Relaxed crystal structures

MnCoAsF (R-3m), relaxed in r2SCAN+rVV10:
{"group": "R-3m", "cell": {"a": 3.808, "c": 30.124}, "sites": [["Mn", "3a", 0, 0, 0], ["Mn", "3b", 0, 0, 0.5], ["Co", "6c", 0, 0, 0.138], ["As", "6c", 0, 0, 0.2193], ["F", "6c", 0, 0, 0.3125]]}

MnCoAsF (P4/nmm), relaxed in r2SCAN+rVV10:
{"group": "P4/nmm", "origin": 2, "cell": {"a": 3.747, "c": 7.471}, "sites": [["Mn", "2c", 0.25, 0.25, 0.1715], ["Co", "2b", 0.75, 0.25, 0.5], ["As", "2c", 0.25, 0.25, 0.674], ["F", "2a", 0.75, 0.25, 0]]}

MnCoAsF (Pmmn), relaxed in r2SCAN+rVV10:
{"group": "Pmmn", "origin": 2, "cell": {"a": 3.805, "b": 3.616, "c": 8.697}, "sites": [["Mn", "2a", 0.25, 0.25, 0.1509], ["Co", "2a", 0.25, 0.25, 0.4876], ["As", "2b", 0.25, 0.75, 0.654], ["F", "2b", 0.25, 0.75, 0.0405]]}

MnCo2As2 (P4mm), relaxed in r2SCAN+rVV10:
{"group": "P4mm", "cell": {"a": 3.64, "c": 5.828}, "sites": [["Co", "2c", 0.5, 0, 0], ["As", "1a", 0, 0, 0.2469], ["As", "1b", 0.5, 0.5, 0.7541], ["Mn", "1b", 0.5, 0.5, 0.3301]]}

MnCo2As2 (I4/mmm), relaxed in r2SCAN+rVV10:
{"group": "I4/mmm", "cell": {"a": 3.746, "c": 21.697}, "sites": [["As", "4e", 0, 0, 0.0575], ["Co", "8g", 0, 0.5, 0.1188], ["As", "4e", 0, 0, 0.319], ["Mn", "4e", 0, 0, 0.2051]]}

MnCoAsF (P4/nmm), relaxed in r2SCAN+rVV10:
{"group": "P4/nmm", "origin": 2, "cell": {"a": 3.671, "c": 72.418}, "sites": [["F", "2a", 0.75, 0.25, 0], ["F", "4f", 0.75, 0.25, 0.0353], ["F", "4f", 0.75, 0.25, 0.0707], ["F", "4f", 0.75, 0.25, 0.106], ["F", "4f", 0.75, 0.25, 0.1412], ["Mn", "2c", 0.25, 0.25, 0.0177], ["Mn", "2c", 0.25, 0.25, 0.947], ["Mn", "2c", 0.25, 0.25, 0.0883], ["Mn", "2c", 0.25, 0.25, 0.8763], ["Mn", "2c", 0.25, 0.25, 0.1596], ["Mn", "2c", 0.25, 0.25, 0.7781], ["Mn", "2c", 0.25, 0.25, 0.2489], ["Mn", "2c", 0.25, 0.25, 0.6981], ["Mn", "2c", 0.25, 0.25, 0.3287], ["As", "2c", 0.25, 0.25, 0.8248], ["As", "2c", 0.25, 0.25, 0.2145], ["As", "2c", 0.25, 0.25, 0.7445], ["As", "2c", 0.25, 0.25, 0.2952], ["As", "2c", 0.25, 0.25, 0.6635], ["As", "2c", 0.25, 0.25, 0.3748], ["As", "2c", 0.25, 0.25, 0.4098], ["As", "2c", 0.25, 0.25, 0.5537], ["As", "2c", 0.25, 0.25, 0.5182], ["Co", "4f", 0.75, 0.25, 0.1943], ["Co", "4f", 0.75, 0.25, 0.2753], ["Co", "4f", 0.75, 0.25, 0.3561], ["Co", "4f", 0.75, 0.25, 0.428], ["Co", "2b", 0.75, 0.25, 0.5]]}

MnCoAsF (Pm), relaxed in r2SCAN+rVV10:
{"group": "Pm", "cell": {"a": 7.515, "b": 3.618, "c": 37.414, "beta": 90.92}, "sites": [["Mn", "1a", 0.85, 0, 0.1385], ["Mn", "1a", 0.3347, 0, 0.1318], ["Mn", "1b", 0.1001, 0.5, 0.251], ["Mn", "1b", 0.6001, 0.5, 0.2518], ["Mn", "1a", 0.3555, 0, 0.3206], ["Mn", "1a", 0.8551, 0, 0.3207], ["Mn", "1b", 0.1106, 0.5, 0.3887], ["Mn", "1b", 0.6106, 0.5, 0.3891], ["Mn", "1a", 0.3662, 0, 0.4573], ["Mn", "1a", 0.8659, 0, 0.4573], ["Mn", "1b", 0.1216, 0.5, 0.5254], ["Mn", "1b", 0.6218, 0.5, 0.5256], ["Mn", "1a", 0.3775, 0, 0.595], ["Mn", "1a", 0.8772, 0, 0.595], ["Mn", "1b", 0.1368, 0.5, 0.7148], ["Mn", "1b", 0.6353, 0.5, 0.7147], ["Mn", "1a", 0.3916, 0, 0.7677], ["Mn", "1a", 0.8906, 0, 0.7676], ["Mn", "1b", 0.142, 0.5, 0.8632], ["Mn", "1b", 0.6498, 0.5, 0.8696], ["Co", "1a", 0.8897, 0, 0.0201], ["Co", "1b", 0.38, 0.5, 0.0228], ["Co", "1a", 0.0649, 0, 0.0859], ["Co", "1b", 0.565, 0.5, 0.0823], ["Co", "1b", 0.3332, 0.5, 0.1813], ["Co", "1b", 0.8469, 0.5, 0.1824], ["Co", "1a", 0.0947, 0, 0.1883], ["Co", "1a", 0.5897, 0, 0.1821], ["Co", "1b", 0.3825, 0.5, 0.6612], ["Co", "1b", 0.8822, 0.5, 0.6615], ["Co", "1a", 0.1319, 0, 0.6622], ["Co", "1a", 0.6325, 0, 0.6632], ["Co", "1b", 0.3982, 0.5, 0.819], ["Co", "1b", 0.8941, 0.5, 0.8163], ["Co", "1a", 0.1445, 0, 0.8188], ["Co", "1a", 0.6497, 0, 0.8198], ["Co", "1b", 0.9239, 0.5, 0.9166], ["Co", "1a", 0.4223, 0, 0.9204], ["Co", "1a", 0.6085, 0, 0.9794], ["Co", "1b", 0.0983, 0.5, 0.9823], ["As", "1b", 0.082, 0.5, 0.0443], ["As", "1b", 0.6822, 0.5, 0.0197], ["As", "1a", 0.7584, 0, 0.0766], ["As", "1a", 0.368, 0, 0.0664], ["As", "1b", 0.5855, 0.5, 0.1443], ["As", "1b", 0.089, 0.5, 0.1412], ["As", "1a", 0.354, 0, 0.2208], ["As", "1a", 0.8387, 0, 0.221], ["As", "1b", 0.1292, 0.5, 0.6247], ["As", "1b", 0.63, 0.5, 0.6252], ["As", "1a", 0.3831, 0, 0.7008], ["As", "1a", 0.8874, 0, 0.7009], ["As", "1b", 0.1445, 0.5, 0.7801], ["As", "1b", 0.6401, 0.5, 0.7802], ["As", "1a", 0.401, 0, 0.858], ["As", "1a", 0.8982, 0, 0.8599], ["As", "1b", 0.2293, 0.5, 0.9256], ["As", "1b", 0.6201, 0.5, 0.9355], ["As", "1a", 0.9063, 0, 0.9582], ["As", "1a", 0.3061, 0, 0.9823], ["F", "1b", 0.3521, 0.5, 0.2873], ["F", "1b", 0.8532, 0.5, 0.2874], ["F", "1a", 0.1022, 0, 0.285], ["F", "1a", 0.6024, 0, 0.2871], ["F", "1b", 0.3579, 0.5, 0.3558], ["F", "1b", 0.8585, 0.5, 0.3559], ["F", "1a", 0.1081, 0, 0.3531], ["F", "1a", 0.6082, 0, 0.3545], ["F", "1b", 0.3628, 0.5, 0.424], ["F", "1b", 0.8629, 0.5, 0.424], ["F", "1a", 0.1127, 0, 0.4217], ["F", "1a", 0.6127, 0, 0.4228], ["F", "1b", 0.3689, 0.5, 0.4925], ["F", "1b", 0.8693, 0.5, 0.4925], ["F", "1a", 0.1189, 0, 0.4899], ["F", "1a", 0.619, 0, 0.4907], ["F", "1b", 0.3751, 0.5, 0.5603], ["F", "1b", 0.8741, 0.5, 0.5603], ["F", "1a", 0.1246, 0, 0.5584], ["F", "1a", 0.6245, 0, 0.5591]]}

MnCo2As2 (R3m), relaxed in r2SCAN+rVV10:
{"group": "R3m", "cell": {"a": 3.873, "c": 32.68}, "sites": [["As", "3a", 0, 0, 0], ["As", "3a", 0, 0, 0.4285], ["As", "3a", 0, 0, 0.8563], ["As", "3a", 0, 0, 0.5939], ["Mn", "3a", 0, 0, 0.7049], ["Mn", "3a", 0, 0, 0.1458], ["Co", "3a", 0, 0, 0.0724], ["Co", "3a", 0, 0, 0.5174], ["Co", "3a", 0, 0, 0.2276], ["Co", "3a", 0, 0, 0.2998]]}

MnCoAsF (P4mm), relaxed in r2SCAN+rVV10:
{"group": "P4mm", "cell": {"a": 3.683, "c": 72.188}, "sites": [["Mn", "1a", 0, 0, 0.0177], ["Mn", "1b", 0.5, 0.5, 0.0531], ["Mn", "1a", 0, 0, 0.0885], ["Mn", "1b", 0.5, 0.5, 0.1239], ["Mn", "1a", 0, 0, 0.1599], ["Mn", "1b", 0.5, 0.5, 0.2215], ["Mn", "1a", 0, 0, 0.2488], ["Mn", "1b", 0.5, 0.5, 0.3015], ["Mn", "1a", 0, 0, 0.3293], ["Mn", "1b", 0.5, 0.5, 0.382], ["Mn", "1a", 0, 0, 0.4098], ["Mn", "1b", 0.5, 0.5, 0.4626], ["Mn", "1a", 0, 0, 0.4896], ["Mn", "1b", 0.5, 0.5, 0.8404], ["Mn", "1a", 0, 0, 0.8761], ["Mn", "1b", 0.5, 0.5, 0.9115], ["Mn", "1a", 0, 0, 0.9469], ["Mn", "1b", 0.5, 0.5, 0.9823], ["Co", "2c", 0.5, 0, 0.1942], ["Co", "2c", 0.5, 0, 0.275], ["Co", "2c", 0.5, 0, 0.3556], ["Co", "2c", 0.5, 0, 0.4361], ["Co", "2c", 0.5, 0, 0.5169], ["Co", "2c", 0.5, 0, 0.5889], ["Co", "2c", 0.5, 0, 0.6609], ["Co", "2c", 0.5, 0, 0.7329], ["Co", "2c", 0.5, 0, 0.8055], ["As", "1b", 0.5, 0.5, 0.1752], ["As", "1a", 0, 0, 0.2143], ["As", "1b", 0.5, 0.5, 0.2552], ["As", "1a", 0, 0, 0.295], ["As", "1b", 0.5, 0.5, 0.3357], ["As", "1a", 0, 0, 0.3755], ["As", "1b", 0.5, 0.5, 0.4162], ["As", "1a", 0, 0, 0.4559], ["As", "1b", 0.5, 0.5, 0.4973], ["As", "1a", 0, 0, 0.5356], ["As", "1a", 0, 0, 0.5707], ["As", "1b", 0.5, 0.5, 0.6071], ["As", "1b", 0.5, 0.5, 0.6427], ["As", "1a", 0, 0, 0.679], ["As", "1a", 0, 0, 0.7147], ["As", "1b", 0.5, 0.5, 0.751], ["As", "1b", 0.5, 0.5, 0.787], ["As", "1a", 0, 0, 0.8241], ["F", "2c", 0.5, 0, -0.0001], ["F", "2c", 0.5, 0, 0.0353], ["F", "2c", 0.5, 0, 0.0707], ["F", "2c", 0.5, 0, 0.1061], ["F", "2c", 0.5, 0, 0.1414], ["F", "2c", 0.5, 0, 0.8585], ["F", "2c", 0.5, 0, 0.8937], ["F", "2c", 0.5, 0, 0.9291], ["F", "2c", 0.5, 0, 0.9645]]}

MnCoAsF (Pmm2), relaxed in r2SCAN+rVV10:
{"group": "Pmm2", "cell": {"a": 3.684, "b": 3.685, "c": 72.19}, "sites": [["Mn", "1a", 0, 0, 0.0177], ["Mn", "1d", 0.5, 0.5, 0.0531], ["Mn", "1a", 0, 0, 0.0886], ["Mn", "1d", 0.5, 0.5, 0.124], ["Mn", "1a", 0, 0, 0.16], ["Mn", "1d", 0.5, 0.5, 0.2215], ["Mn", "1a", 0, 0, 0.2488], ["Mn", "1d", 0.5, 0.5, 0.3014], ["Mn", "1a", 0, 0, 0.3292], ["Mn", "1d", 0.5, 0.5, 0.3819], ["Mn", "1a", 0, 0, 0.4097], ["Mn", "1d", 0.5, 0.5, 0.4625], ["Mn", "1a", 0, 0, 0.4895], ["Mn", "1d", 0.5, 0.5, 0.8401], ["Mn", "1a", 0, 0, 0.8759], ["Mn", "1d", 0.5, 0.5, 0.9114], ["Mn", "1a", 0, 0, 0.9468], ["Mn", "1d", 0.5, 0.5, 0.9822], ["Co", "1c", 0.5, 0, 0.1943], ["Co", "1b", 0, 0.5, 0.1942], ["Co", "1c", 0.5, 0, 0.275], ["Co", "1b", 0, 0.5, 0.275], ["Co", "1c", 0.5, 0, 0.3556], ["Co", "1b", 0, 0.5, 0.3556], ["Co", "1c", 0.5, 0, 0.436], ["Co", "1b", 0, 0.5, 0.436], ["Co", "1c", 0.5, 0, 0.5168], ["Co", "1b", 0, 0.5, 0.5168], ["Co", "1c", 0.5, 0, 0.5888], ["Co", "1b", 0, 0.5, 0.5888], ["Co", "1c", 0.5, 0, 0.6607], ["Co", "1b", 0, 0.5, 0.6607], ["Co", "1c", 0.5, 0, 0.7327], ["Co", "1b", 0, 0.5, 0.7327], ["Co", "1c", 0.5, 0, 0.8053], ["Co", "1b", 0, 0.5, 0.8052], ["As", "1d", 0.5, 0.5, 0.1752], ["As", "1a", 0, 0, 0.2143], ["As", "1d", 0.5, 0.5, 0.2552], ["As", "1a", 0, 0, 0.295], ["As", "1d", 0.5, 0.5, 0.3357], ["As", "1a", 0, 0, 0.3754], ["As", "1d", 0.5, 0.5, 0.4161], ["As", "1a", 0, 0, 0.4558], ["As", "1d", 0.5, 0.5, 0.4972], ["As", "1a", 0, 0, 0.5355], ["As", "1a", 0, 0, 0.5706], ["As", "1d", 0.5, 0.5, 0.607], ["As", "1d", 0.5, 0.5, 0.6426], ["As", "1a", 0, 0, 0.6789], ["As", "1a", 0, 0, 0.7145], ["As", "1d", 0.5, 0.5, 0.7508], ["As", "1d", 0.5, 0.5, 0.7867], ["As", "1a", 0, 0, 0.8239], ["F", "1c", 0.5, 0, 0.0013], ["F", "1b", 0, 0.5, 0.9985], ["F", "1c", 0.5, 0, 0.0367], ["F", "1b", 0, 0.5, 0.034], ["F", "1c", 0.5, 0, 0.072], ["F", "1b", 0, 0.5, 0.0696], ["F", "1c", 0.5, 0, 0.1072], ["F", "1b", 0, 0.5, 0.1052], ["F", "1c", 0.5, 0, 0.1421], ["F", "1b", 0, 0.5, 0.1409], ["F", "1c", 0.5, 0, 0.8588], ["F", "1b", 0, 0.5, 0.8577], ["F", "1c", 0.5, 0, 0.8945], ["F", "1b", 0, 0.5, 0.8926], ["F", "1c", 0.5, 0, 0.9301], ["F", "1b", 0, 0.5, 0.9278], ["F", "1c", 0.5, 0, 0.9657], ["F", "1b", 0, 0.5, 0.9631]]}

CoAs (I4/mmm), relaxed in r2SCAN+rVV10:
{"group": "I4/mmm", "cell": {"a": 3.657, "c": 10.443}, "sites": [["Co", "4d", 0, 0.5, 0.25], ["As", "4e", 0, 0, 0.3769]]}

MnCo2As2 (P21/m), relaxed in r2SCAN+rVV10:
{"group": "P2_1/m", "cell": {"a": 5.787, "b": 3.58, "c": 6.631, "beta": 97.02}, "sites": [["Co", "2e", 0.0196, 0.25, 0.6774], ["Mn", "2e", 0.5222, 0.25, 0.757], ["Co", "2e", 0.1545, 0.25, 0.0714], ["As", "2e", 0.7607, 0.25, 0.122], ["As", "2e", 0.2518, 0.25, 0.4202]]}

CoAs (P4/nmm), relaxed in r2SCAN+rVV10:
{"group": "P4/nmm", "origin": 2, "cell": {"a": 3.588, "c": 5.46}, "sites": [["Co", "2a", 0.75, 0.25, 0], ["As", "2c", 0.25, 0.25, 0.2554]]}
